Relaxed structures: P63/mmc C(0001) on P63/mmc ScTe(10-11)

11 cells of C(0001) on 1 of ScTe(10-11), with [1-100] along [1-210]; the film is strained by +4.9% and −3.1% in the plane and +0.3% along its normal. The learned potential PET-MAD placed the film on the substrate, for up to three pairs of terminations. DFT then relaxed up to 6 Å on each side of the interface, with the rest of the substrate held and the rest of the film rigid, and the same atoms of each slab alone.

The strained slab of P63/mmc C(0001) alone (C88), relaxed in r2SCAN+rVV10:
88
Lattice="4.1222 0 0 -2.0611 14.175 0 0 0 24" pbc="T T F"
C 0.617 1.179 6.889
C 3.351 1.179 6.886
C 1.29 2.468 6.886
C 2.678 2.468 6.891
C 0.617 3.757 6.886
C 3.352 3.757 6.886
C 1.29 5.045 6.886
C 2.677 5.046 6.883
C -0.77 6.334 6.888
C 0.616 6.332 6.888
C 1.29 7.62 6.889
C 2.677 7.622 6.888
C -0.771 8.91 6.887
C 0.616 8.909 6.887
C -1.444 10.198 6.887
C 1.291 10.197 6.888
C -0.77 11.487 6.884
C 0.617 11.486 6.886
C -1.444 12.775 6.885
C 1.29 12.775 6.887
C -0.772 14.064 6.889
C 0.617 14.064 6.889
C 0.858 1.18 10.307
C 2.247 1.181 10.305
C 0.186 2.47 10.305
C 2.92 2.469 10.306
C 0.86 3.758 10.305
C 2.248 3.758 10.305
C 0.187 5.046 10.306
C 2.92 5.046 10.306
C 0.858 6.335 10.307
C 2.246 6.334 10.308
C 0.186 7.623 10.306
C 2.919 7.623 10.309
C 0.858 8.912 10.306
C 2.247 8.912 10.307
C -1.202 10.2 10.306
C 0.187 10.201 10.304
C 0.86 11.49 10.305
C 2.248 11.489 10.306
C -1.203 12.778 10.308
C 0.186 12.778 10.308
C -1.876 14.066 10.307
C 0.858 14.067 10.307
C 2.412 1.194 13.734
C 3.8 1.194 13.734
C 0.351 2.482 13.734
C 1.738 2.482 13.734
C -0.323 3.771 13.734
C 2.412 3.771 13.734
C 0.351 5.059 13.734
C 1.738 5.059 13.734
C -0.323 6.348 13.734
C 2.412 6.348 13.734
C 0.351 7.637 13.734
C 1.738 7.637 13.734
C -0.323 8.925 13.734
C 2.412 8.925 13.734
C 0.351 10.214 13.734
C 1.738 10.214 13.734
C -0.323 11.503 13.734
C 2.412 11.503 13.734
C 0.351 12.791 13.734
C 1.738 12.791 13.734
C -1.71 14.08 13.734
C -0.323 14.08 13.734
C -0.126 1.184 17.31
C 1.262 1.184 17.31
C 1.935 2.473 17.31
C 3.323 2.473 17.31
C -0.126 3.762 17.31
C 1.262 3.762 17.31
C 1.935 5.05 17.31
C 3.323 5.05 17.31
C -0.126 6.339 17.31
C 1.262 6.339 17.31
C -0.799 7.628 17.31
C 1.935 7.628 17.31
C -0.126 8.916 17.31
C 1.262 8.916 17.31
C -0.799 10.205 17.31
C 1.935 10.205 17.31
C -0.126 11.493 17.31
C 1.262 11.493 17.31
C -0.799 12.782 17.31
C 1.935 12.782 17.31
C -0.126 14.071 17.31
C 1.262 14.071 17.31

The interface (C88Sc16Te16), relaxed in r2SCAN+rVV10:
120
Lattice="4.1222 0 0 -2.0611 14.175 0 0 0 40.96" pbc="T T F"
Te 2.059 6.623 6.752
Sc -0.003 8.53 7.721
Te 2.06 10.638 7.902
Sc 2.062 2.087 8.23
Sc -0.004 5.097 8.254
Sc -0.002 12.341 9.095
Te 0 0.306 9.43
Te 2.06 4.09 10.086
Te -0.001 7.485 10.289
Sc 2.06 9.598 10.706
Sc 0 2.568 11.432
Te -0.002 11.418 11.69
Sc 2.06 6.2 11.962
Sc 2.061 13.361 12.381
Te 2.061 1.221 13.081
Te 0 4.84 13.369
Te 2.061 8.459 13.657
Sc 0 10.494 14.357
Sc 2.061 3.525 14.841
Te 2.061 12.443 15.056
Sc 0 7.077 15.287
Sc 2.062 0.063 16.069
Te 0 2.158 16.488
Te 2.062 5.609 16.787
Te 0 9.399 17.132
Sc 2.063 11.512 17.674
Sc 0.001 4.443 18.556
Sc 2.062 7.761 18.573
Te 0.002 13.115 18.906
Sc 0.001 1.024 19.047
Te 2.062 2.904 19.989
Te 0.001 6.776 20.248
C 1.173 0.712 23.662
C 2.56 0.711 23.662
C 0.498 2.001 23.673
C 3.233 2 23.674
C 1.174 3.288 23.693
C 2.56 3.289 23.696
C 0.5 4.577 23.704
C 3.235 4.576 23.704
C 1.175 5.865 23.718
C 2.562 5.864 23.715
C -0.886 7.153 23.722
C 0.5 7.153 23.722
C 1.175 8.44 23.697
C 2.562 8.441 23.697
C -0.888 9.73 23.672
C 0.5 9.728 23.674
C -1.563 11.018 23.656
C 1.172 11.019 23.662
C -0.889 12.308 23.654
C 0.498 12.308 23.655
C -1.563 13.598 23.651
C 1.172 13.597 23.651
C 0.036 0.663 27.063
C 2.772 0.664 27.062
C 0.712 1.951 27.064
C 2.098 1.954 27.062
C 0.038 3.24 27.067
C 2.774 3.241 27.067
C 0.712 4.529 27.07
C 2.098 4.529 27.072
C 0.036 5.817 27.076
C 2.772 5.817 27.074
C 0.71 7.106 27.076
C 2.096 7.106 27.074
C 0.035 8.396 27.074
C 2.771 8.394 27.073
C 0.713 9.684 27.071
C 2.099 9.684 27.073
C -1.35 10.973 27.07
C 0.036 10.972 27.07
C 0.712 12.261 27.067
C 2.098 12.261 27.066
C 0.037 13.549 27.064
C -1.349 13.55 27.062
C 0.966 0.67 30.437
C 2.353 0.67 30.437
C 0.292 1.958 30.437
C 3.027 1.958 30.437
C 0.966 3.247 30.437
C 2.353 3.247 30.437
C 0.292 4.536 30.437
C 3.027 4.536 30.437
C 0.966 5.824 30.437
C 2.353 5.824 30.437
C 0.292 7.113 30.437
C 3.027 7.113 30.437
C 0.966 8.402 30.437
C 2.353 8.402 30.437
C -1.095 9.69 30.437
C 0.292 9.69 30.437
C 0.966 10.979 30.437
C 2.353 10.979 30.437
C -1.095 12.268 30.437
C 0.292 12.268 30.437
C -1.769 13.556 30.437
C 0.966 13.556 30.437
C 2.55 0.66 34.012
C 3.937 0.66 34.012
C 0.489 1.949 34.012
C 1.876 1.949 34.012
C -0.185 3.238 34.012
C 2.55 3.238 34.012
C 0.489 4.526 34.012
C 1.876 4.526 34.012
C -0.185 5.815 34.012
C 2.55 5.815 34.012
C 0.489 7.104 34.012
C 1.876 7.104 34.012
C -0.185 8.392 34.012
C 2.55 8.392 34.012
C 0.489 9.681 34.012
C 1.876 9.681 34.012
C -1.572 10.97 34.012
C -0.185 10.97 34.012
C 0.489 12.258 34.012
C 1.876 12.258 34.012
C -1.572 13.547 34.012
C -0.185 13.547 34.012
